Relaxed structures: amorphous Sb50Ge20S30

A learned potential made each cell by melting and quenching, and DFT then relaxed it at 0 K.

A cell of the glass, with its volume free (20 Ge, 30 S and 50 Sb atoms), relaxed in r2SCAN+rVV10:
100
Lattice="14.1899 0 0 0 14.1899 0 0 0 14.1899" pbc="T T T"
Sb 0.926 3.622 0.068
Sb 9.961 6.238 0.071
S 13.455 11.775 0.252
S 9.94 12.844 0.346
Ge 5.445 13.032 0.373
Sb 5.223 2.5 0.628
Sb 8.383 3.867 0.608
Ge 3.881 6.184 0.863
Ge 10.506 10.596 0.873
S 13.774 5.532 0.967
Sb 6.283 7.382 1.074
Sb 1.772 0.551 1.248
S 2.273 7.707 1.503
S 6.625 11.444 1.462
Sb 3.106 3.919 1.982
Ge 8.562 12.57 2.042
Ge 0.302 12.687 2.063
Sb 4.414 0.32 2.279
Sb 11.772 4.153 2.473
Ge 7.126 5.275 2.538
S 12.657 13.973 2.573
Ge 0.784 6.509 2.661
S 9.573 10.931 3.092
S 8.12 0.271 3.161
Sb 3.851 9.519 3.26
S 13.445 7.982 3.422
Sb 14.115 2.845 3.646
S 10.025 7.43 3.554
S 0.888 11.082 3.578
S 5.7 4.1 3.916
Ge 11.944 6.384 3.938
S 5.667 7.987 3.944
S 9.916 3.631 4.158
Ge 8.83 5.615 4.247
S 4.442 11.738 4.438
S 1.862 0.122 4.687
Sb 1.511 5.001 4.758
Sb 12.031 13.708 4.921
Ge 2.344 12.16 4.994
Ge 9.326 0.09 5.104
S 2.531 8.537 5.147
Sb 5.317 0.825 5.689
Sb 7.979 8.889 5.885
Sb 12.905 2.065 6.078
Sb 12.332 10.297 6.134
S 11.841 5.878 6.154
Sb 4.509 7.378 6.158
Sb 5.915 4.588 6.373
Sb 8.199 12.184 6.38
Sb 7.9 1.95 6.615
Ge 14.024 6.196 6.606
Ge 1.122 0.999 6.668
Sb 8.308 6.098 6.795
S 2.138 11.438 7.072
Sb 3.322 2.559 7.237
Sb 0.13 8.742 7.443
Sb 5.754 9.53 7.616
S 5.151 13.435 7.617
Sb 9.802 10.147 7.725
Sb 10.654 3.313 8.202
Sb 12.513 12.358 8.162
Sb 1.079 13.185 8.438
S 3.104 6.651 8.498
S 0.206 5.08 8.588
Sb 7.727 13.972 8.623
Sb 3.851 0.57 9.297
Ge 3.149 4.459 9.434
Sb 12.473 8.046 9.54
Sb 10.367 0.828 9.62
Ge 12.885 3.751 9.681
S 5.492 4.406 9.718
Sb 6.658 7.765 9.693
S 0.04 1.825 9.87
Sb 2.573 8.706 9.868
Ge 12.816 10.631 10.217
Ge 8.402 9.732 10.255
Sb 9.378 4.676 10.496
Sb 5.896 2.171 10.683
Sb 5.078 11.546 10.73
S 0.716 11.145 11.088
Sb 12.786 0.437 11.261
Sb 0.454 7.207 11.278
Sb 4.878 8.812 11.697
Sb 7.769 12.118 11.7
S 11.305 11.123 11.801
Sb 9.092 2.114 11.904
Sb 10.284 8.835 11.894
Ge 2.11 4.693 12.001
Sb 11.796 4.939 12.122
Sb 3.631 2.277 12.479
Sb 1.987 14.117 12.64
S 3.847 5.95 12.789
Sb 7.402 5.881 12.995
Ge 3.796 12.202 12.959
Ge 0.619 10.452 13.231
S 6.792 0.015 13.27
Sb 11.695 2.28 13.277
S 13.919 8.435 13.318
Sb 8.018 9.86 13.511
S 2.709 10.511 14.038

A cell of the glass, with its volume free (20 Ge, 30 S and 50 Sb atoms), relaxed in r2SCAN+rVV10:
100
Lattice="14.2441 0 0 0 14.2441 0 0 0 14.2441" pbc="T T T"
Sb 5.706 11.909 0.368
S 5.857 5.962 0.462
Ge 10.276 8.54 0.487
Ge 2.286 4.044 0.728
Sb 2.479 0.164 0.843
Sb 0.367 8.067 0.98
Sb 0.862 12.058 1.02
Sb 6.152 3.578 1.096
Sb 2.933 6.656 1.098
S 8.117 8.724 1.156
Sb 13.159 5.634 1.427
Sb 4.413 9.618 1.368
S 8.344 0.126 1.706
S 11.661 9.654 1.877
Sb 8.148 11.859 1.858
Sb 13.089 2.077 2.048
Sb 12.342 13.504 2.385
Sb 4.744 13.696 2.636
Sb 1.56 2.458 2.834
Sb 7.546 7.387 3.18
Ge 9.961 0.209 3.262
S 4.966 3.874 3.321
S 8.557 3.904 3.281
Sb 3.101 11.379 3.349
Sb 3.268 6.974 3.914
Sb 10.208 10.007 3.891
Sb 0.983 8.822 4.09
Sb 13.178 6.668 4.235
Sb 1.244 4.966 4.338
S 9.758 7.521 4.253
Sb 10.434 2.651 4.373
Ge 6.784 3.767 4.624
Sb 6.954 12.599 4.804
Sb 6.707 9.668 4.914
Sb 1.105 13.055 4.853
S 9.366 13.028 4.973
S 12.406 10.239 5.083
Sb 3.414 0.375 5.336
Ge 4.183 10.443 5.634
S 6.82 1.889 5.82
S 6.923 5.512 6.005
Sb 13.922 1.628 6.063
S 11.818 0.389 6.359
Ge 1.891 3.941 6.828
S 3.539 5.558 6.787
Sb 2.196 9.012 6.762
Sb 9.617 1.577 6.905
Sb 8.238 8.42 7.088
Ge 11.701 10.006 7.18
S 9.533 10.537 7.221
Sb 4.474 12.624 7.217
Sb 1.668 11.809 7.404
Sb 10.392 4.334 7.467
Ge 5.375 2.171 7.706
Ge 5.475 4.765 7.655
Ge 12.882 3.422 7.772
S 14.174 5.313 7.753
S 12.077 7.955 7.94
S 6.581 9.67 8.49
S 12.73 11.488 8.461
Sb 0.48 0.205 8.797
Ge 4.602 8.066 8.752
S 2.783 1.081 8.959
S 7.07 1.826 9.326
S 6.125 6.273 9.258
S 2.298 6.83 9.746
Sb 1.38 4.541 9.798
S 9.151 7.753 10.007
Sb 9.186 12.004 10.034
Ge 11.349 8.312 10.074
Sb 13.395 2.308 10.237
Sb 10.258 4.295 10.368
Ge 7.895 9.607 10.411
Sb 10.689 1.451 10.581
Sb 11.803 10.912 10.706
S 4.285 9.278 10.782
Sb 3.173 2.399 11.09
Sb 1.303 12.628 11.128
Ge 5.829 1.729 11.177
Sb 12.346 6.159 11.457
S 5.301 13.884 11.951
Ge 8.184 4.688 12.143
Sb 5.694 5.92 12.156
Sb 2.672 6.902 12.202
S 8.41 12.913 12.178
Sb 6.119 8.854 12.339
Ge 3.075 0.012 12.38
Sb 0.659 8.888 12.5
S 7.369 2.532 12.687
Sb 0.793 4.725 12.822
S 10.009 9.838 12.896
Ge 13.925 13.257 13.167
Sb 2.666 10.769 13.442
Sb 10.92 1.601 13.451
Sb 13.84 1.73 13.494
Ge 9.598 11.906 13.814
Ge 11.169 6.344 13.95
Ge 11.592 13.331 14.011
S 4.093 2.913 14.138
S 9.466 4.869 14.072

A cell of the glass, with its volume free (20 Ge, 30 S and 50 Sb atoms), relaxed in r2SCAN+rVV10:
100
Lattice="14.106 0 0 0 14.106 0 0 0 14.106" pbc="T T T"
S 13.469 3.075 0.126
Ge 4.198 8.694 0.565
Ge 4.343 12.127 0.696
S 3.98 4.894 0.844
Ge 2.21 0.967 0.915
Sb 0.471 8.674 0.85
Sb 10.036 1.216 1.091
Sb 0.036 13.48 1.244
Ge 0.537 4.911 1.257
S 7.297 6.119 1.402
Ge 11.492 6.187 1.558
Ge 5.13 6.633 1.676
Sb 8.037 9.696 1.838
S 3.817 10.366 2.044
Sb 12.717 1.733 2.093
S 3.752 13.846 2.236
Sb 8.014 12.556 2.299
Sb 5.707 1.381 2.604
S 1.942 2.526 2.583
Ge 3.984 3.505 2.62
S 11.975 8.329 2.66
S 1.381 7.653 2.854
S 13.048 5.072 3.105
Sb 11.392 12.101 3.068
Ge 10.245 9.717 3.403
S 9.216 3.59 3.51
Sb 9.104 6.026 3.727
Ge 5.088 6.591 4.123
Ge 13.581 7.177 4.209
Sb 1.084 13.076 4.21
Sb 6.188 11.729 4.445
S 3.858 4.723 4.524
Sb 13.548 10.784 4.539
S 7.062 6.11 5.143
Sb 4.157 8.832 5.19
Ge 10.62 3.474 5.405
Sb 10.402 13.523 5.409
Sb 4.624 13.909 5.469
S 10.605 5.921 5.765
Sb 9.015 9.173 5.806
Ge 8.4 11.778 5.95
Sb 6.655 3.051 6.166
Sb 2.31 2.363 6.281
Sb 2.299 7.268 6.607
Sb 0.498 0.174 6.731
Sb 13.994 3.879 6.783
Sb 3.228 11.86 6.866
Sb 12.438 12.021 6.871
S 8.949 2.966 7.081
Sb 0.89 9.641 7.405
Sb 6.036 8.473 7.608
Sb 5.963 0.739 7.835
Sb 10.996 9.754 7.774
S 5.807 4.601 7.89
Sb 12.53 1.748 8.07
Sb 12.948 7.696 8.09
S 7.917 12.013 8.148
Sb 9.144 5.738 8.199
Ge 9.196 14.019 8.409
S 0.665 5.111 8.77
Sb 3.414 1.682 8.88
Sb 5.024 10.878 8.89
S 11.239 4.76 9.078
Sb 3.734 7.525 9.133
Sb 2.138 13.212 9.308
S 11.011 13.03 9.633
Sb 3.406 4.64 9.782
Sb 7.298 3.898 9.853
S 9.458 7.537 9.92
Sb 2.376 10.013 9.946
Ge 7.407 8.536 10.094
Ge 10.403 10.921 10.103
Sb 0.008 1.435 10.488
Sb 7.793 1.097 10.621
Ge 0.01 4.151 10.788
Sb 13.628 7.972 10.832
Sb 10.576 1.835 11.228
S 5.386 4.399 11.343
Sb 11.864 5.682 11.345
Sb 8.121 10.798 11.392
Ge 12.255 10.199 11.589
S 13.871 11.766 11.591
Sb 4.1 13.388 11.619
S 1.923 4.836 11.807
Sb 5.761 7.348 11.945
S 8.286 4.276 12.632
Ge 13.248 13.749 12.641
Sb 3.617 1.872 12.865
Sb 10.534 13.628 12.89
S 2.749 12.102 13.238
Ge 7.826 6.355 13.304
S 5.717 9.518 13.253
S 9.796 7.443 13.366
S 2.408 8.042 13.501
Sb 10.593 3.619 13.557
Ge 9.34 9.667 13.572
S 11.531 10.267 13.742
Sb 6.711 12.886 13.813
Sb 6.322 1.649 13.931
S 13.275 6.646 14.083

A cell of the glass, with its volume free (20 Ge, 30 S and 50 Sb atoms), relaxed in r2SCAN+rVV10:
100
Lattice="14.2047 0 0 0 14.2047 0 0 0 14.2047" pbc="T T T"
Ge 8.808 0.384 0.064
Sb 1.769 0.339 0.23
Sb 1.237 6.875 0.571
Sb 10.872 13.032 0.745
Sb 13.599 2.628 1.047
Ge 10.027 4.581 0.987
S 4.327 5.361 1.021
Ge 13.374 10.554 1.248
S 3.396 10.893 1.182
S 7.574 7.73 1.343
Sb 10.698 10.165 1.424
S 4.239 2.025 1.625
S 7.934 3.998 1.66
Sb 11.03 6.924 1.801
Ge 8.783 1.919 2.014
Sb 5.761 12.008 2.145
Ge 0.506 4.89 2.189
Ge 11.151 2.805 2.286
Sb 1.082 9.042 2.431
Sb 5.449 8.087 2.521
Sb 1.624 13.434 2.876
Sb 4.307 4.031 3.176
Ge 13.514 12.016 3.229
Ge 12.746 5.687 3.435
S 7.869 12.889 3.455
Sb 11.418 13.684 3.531
S 6.145 10.122 3.674
S 0.516 1.202 3.861
S 1.996 4.545 3.855
Sb 7.285 0.945 4.063
Ge 4.314 13.908 4.233
S 6.358 6.628 4.335
Sb 10.227 11.132 4.26
Sb 13.608 7.984 4.443
Sb 11.699 3.608 4.807
S 3.255 8.222 4.957
S 9.717 5.067 5.166
S 3.718 1.635 5.477
Sb 12.783 10.605 5.492
Sb 2.244 11.502 5.581
Ge 1.56 1.159 5.823
S 4.504 12.308 5.928
Ge 4.992 7.239 5.984
S 9.977 8.315 6.172
Sb 9.08 1.723 6.278
Sb 1.433 7.239 6.319
Ge 10.565 6.299 6.83
Sb 12.164 13.664 6.804
Sb 8.3 11.567 6.932
S 1.256 13.411 6.898
S 0.547 2.7 7.043
S 4.466 5.387 7.121
S 12.788 5.992 7.069
S 5.776 8.935 7.207
Sb 6.689 2.989 7.374
Sb 1.121 9.731 7.743
Sb 9.647 13.814 8.151
Ge 13.306 1.452 8.332
Sb 9.609 9.439 8.376
Sb 5.283 0.753 8.592
S 11.567 2.868 8.705
Ge 3.087 6.419 8.738
Sb 7.23 7.788 8.848
S 9.972 5.877 8.948
Sb 12.832 11.899 9.142
Sb 6.344 11.832 9.172
Sb 12.316 5.143 9.365
S 1.436 4.843 9.455
S 7.34 3.823 9.642
Sb 3.235 12.358 9.623
S 3.868 2.393 9.74
Sb 12.906 9.024 9.749
Sb 3.197 9.441 9.699
Ge 0.737 12.759 10.538
Sb 7.369 14.163 10.543
Ge 6.893 9.742 10.633
Sb 0.349 1.172 10.675
Ge 5.382 3.687 10.7
S 4.48 5.796 10.889
Sb 10.888 12.571 11.136
Sb 1.015 8.826 11.496
Sb 2.041 5.38 11.766
S 4.045 12.621 11.959
Sb 10.024 1.496 12.116
Ge 8.915 9.65 12.055
S 8.897 7.393 12.285
Sb 11.57 9.999 12.258
Sb 10.241 4.291 12.542
Sb 12.642 0.15 12.689
Sb 5.289 9.375 12.727
S 6.075 3.102 12.782
Sb 0.267 11.322 12.826
S 2.419 3.127 12.853
Sb 13.068 4.233 12.862
Sb 6.43 13.691 13.292
Sb 6.741 6.894 13.374
Sb 12.785 6.983 13.717
Ge 2.637 12.186 13.73
Sb 7.331 10.996 13.992
Ge 4.263 3.425 14.093

A cell of the glass, with its volume free (20 Ge, 30 S and 50 Sb atoms), relaxed in r2SCAN+rVV10:
100
Lattice="14.1131 0 0 0 14.1131 0 0 0 14.1131" pbc="T T T"
S 3.885 3.37 0.046
Sb 12.086 12.969 0.091
Ge 7.847 3.427 0.402
Sb 0.561 8.613 0.4
Sb 4.506 11.929 0.461
Ge 12.709 6.162 0.635
Sb 4.815 7.298 0.603
Sb 11.776 3.501 0.756
Sb 0.564 0.056 0.897
Sb 7.273 5.982 1.386
Ge 9.215 0.419 1.633
Sb 11.027 9.783 1.571
Sb 6.985 10.876 1.762
Sb 5.26 0.215 1.855
S 2.961 6.287 1.927
S 11.447 0.284 2.052
Ge 3.571 4.144 2.325
S 8.54 2.451 2.354
Sb 0.487 10.59 2.535
S 13.603 5.923 2.897
Sb 1.325 2.906 3.031
S 9.938 5.646 3.072
Sb 3.298 10.162 3.115
Sb 6.908 8.479 3.342
Sb 8.039 12.945 3.479
Sb 2.934 0.549 3.589
Sb 9.833 8.096 3.57
Sb 10.609 11.642 3.776
Sb 5.724 4.044 3.98
S 12.064 2.943 4.092
Ge 11.861 5.18 4.12
Sb 13.393 8.712 4.358
Sb 4.001 7.745 4.681
Sb 5.273 1.386 5.098
Ge 1.381 7.368 5.5
Sb 1.329 4.419 5.603
Sb 6.9 10.574 5.678
Sb 3.447 11.521 5.69
S 12.702 0.035 5.778
S 9.263 1.47 5.771
S 13.446 10.764 5.842
Ge 11.493 1.859 5.983
Sb 9.745 9.935 6.029
S 12.006 6.152 6.123
Ge 8.185 4.415 6.163
Sb 4.114 4.961 6.201
S 7.649 6.637 6.925
S 9.853 12.35 6.916
Sb 4.732 9.254 7.023
Ge 1.267 10.531 6.96
Sb 1.532 1.865 7.174
Ge 10.498 4.78 7.206
Sb 4.328 2.403 7.646
S 1.377 8.336 7.573
S 6.624 0.006 7.864
Ge 8.398 1.376 7.873
S 11.837 3.02 7.855
S 7.505 3.385 8.192
Sb 11.653 11.443 8.316
Sb 13.234 13.885 8.299
Sb 7.404 11.847 8.417
Sb 3.39 13.286 8.943
Ge 8.431 6.802 8.99
Sb 0.58 5.405 9.182
S 4.737 6.429 9.219
S 10.299 5.63 9.294
S 8.806 9.006 9.339
Sb 0.965 11.809 9.313
S 9.838 0.788 9.443
Ge 0.951 2.807 9.63
S 12.295 8.65 9.626
Sb 5.024 11.217 10.099
Ge 8.8 13.113 10.534
Ge 6.538 6.425 10.584
S 10.717 11.801 10.674
Sb 2.872 6.185 10.807
S 2.79 2.794 10.945
Sb 2.292 9.018 10.876
Ge 3.339 0.624 11.232
Ge 13.811 8.294 11.23
Sb 10.407 9.026 11.239
Sb 13.033 2.216 11.304
Sb 5.942 1.053 11.534
Sb 13.112 5.724 11.611
Sb 13.516 13.553 11.556
S 6.319 4.555 11.827
S 6.329 8.169 12.023
S 9.669 6.693 12.299
Sb 6.395 12.462 12.331
Sb 9.872 3.122 12.693
Sb 1.984 13.054 12.801
Ge 4.47 5.297 12.927
S 13.189 9.736 12.865
Sb 9.655 0.264 13.072
S 2.651 9.38 13.268
S 0.68 5.647 13.422
Ge 8.102 7.715 13.507
Sb 8.922 10.358 13.831
Sb 0.248 2.723 13.861
Ge 5.797 2.006 14.036

A cell of the glass, with its volume free (20 Ge, 30 S and 50 Sb atoms), relaxed in r2SCAN+rVV10:
100
Lattice="14.1702 0 0 0 14.1702 0 0 0 14.1702" pbc="T T T"
S 12.455 2.568 0.092
Sb 4.194 5.536 0.153
Ge 12.561 7.941 0.371
S 7.079 12.918 0.646
Sb 3.626 2.677 0.689
S 10.123 10.991 0.708
S 1.294 10.61 0.804
S 8.696 7.365 0.956
S 13.094 13.333 1.027
Ge 10.411 8.826 1.343
S 0.347 4.786 1.569
S 5.798 2.276 1.888
S 9.953 1.409 1.958
Ge 12.77 3.493 2.097
Sb 9.109 3.713 2.076
Sb 4.533 10.857 2.143
Ge 0.732 0.36 2.23
Sb 5.668 6.26 2.51
Sb 8.197 12.123 2.719
S 6.753 10.08 2.863
Ge 13.17 11.809 2.909
S 11.204 4.773 2.997
Ge 5.271 3.771 3.44
S 3.462 6.925 3.449
Sb 0.114 7.867 3.355
S 13.287 1.864 3.571
S 10.089 8.899 3.637
S 11.283 12.972 3.839
S 6.946 13.98 3.831
Ge 11.097 1.021 3.877
S 3.087 3.502 3.935
S 0.783 12.94 3.889
Ge 3.782 9.094 3.96
S 1.617 9.554 4.643
Ge 8.501 3.64 4.73
Sb 12.136 9.358 4.909
Sb 4.01 0.123 5.169
S 6.364 3.205 5.328
Sb 7.605 7.514 5.329
Sb 0.342 6.066 5.612
Ge 2.873 4.946 5.677
S 9.114 5.552 5.757
Ge 7.939 14.054 5.832
Sb 5.352 9.881 5.968
Sb 9.828 1.808 6.144
Sb 9.081 11.655 6.109
Sb 1.654 1.214 6.466
Ge 1.583 8.239 6.619
Sb 3.428 11.907 6.637
Sb 11.892 12.113 6.638
Sb 5.295 6.126 6.699
Sb 11.408 7.532 7.09
Sb 5.842 0.646 7.363
Sb 12.654 3.066 7.502
Ge 3.922 8.262 7.496
S 0.507 9.846 7.769
Sb 2.927 3.391 7.929
Sb 8.673 8.282 8.001
Sb 8.189 3.408 8.472
Sb 12.784 0.362 8.581
Sb 1.319 13.44 8.587
Ge 12.721 9.186 8.721
Sb 8.162 11.198 8.755
Sb 5.384 12.333 8.802
S 11.748 11.182 8.987
Sb 0.546 4.562 9.065
Sb 6.745 5.912 9.206
Sb 10.794 4.282 9.38
Sb 9.691 14.06 9.691
Ge 3.886 8.412 9.957
Sb 3.131 1.127 10.061
Sb 7.256 1.39 10.315
S 6.108 8.481 10.309
S 13.398 8.219 10.628
Ge 0.851 2.481 10.749
Sb 4.82 4.457 10.737
Ge 10.71 2.143 10.938
Sb 2.558 10.54 10.948
Sb 2.688 6.344 11.06
Sb 9.764 7.218 11.149
Sb 12.991 0.841 11.409
S 10.293 9.616 11.504
S 13.184 11.43 12.055
S 13.134 5.477 12.162
Sb 4.968 11.33 12.309
Ge 12.366 9.316 12.382
Sb 10.09 13.413 12.458
Sb 4.775 1.335 12.591
S 1.655 3.298 12.749
Sb 8.75 1.814 12.753
Sb 7.446 7.75 12.839
S 1.608 13.573 12.791
Sb 6.627 4.936 12.977
Sb 1.919 8.725 13.207
Sb 8.239 11.307 13.252
Sb 10.992 6.006 13.484
Ge 13.974 4.107 13.623
Ge 0.231 12.115 13.78
Sb 4.648 9.042 14.081
Sb 3.722 13.269 14.061
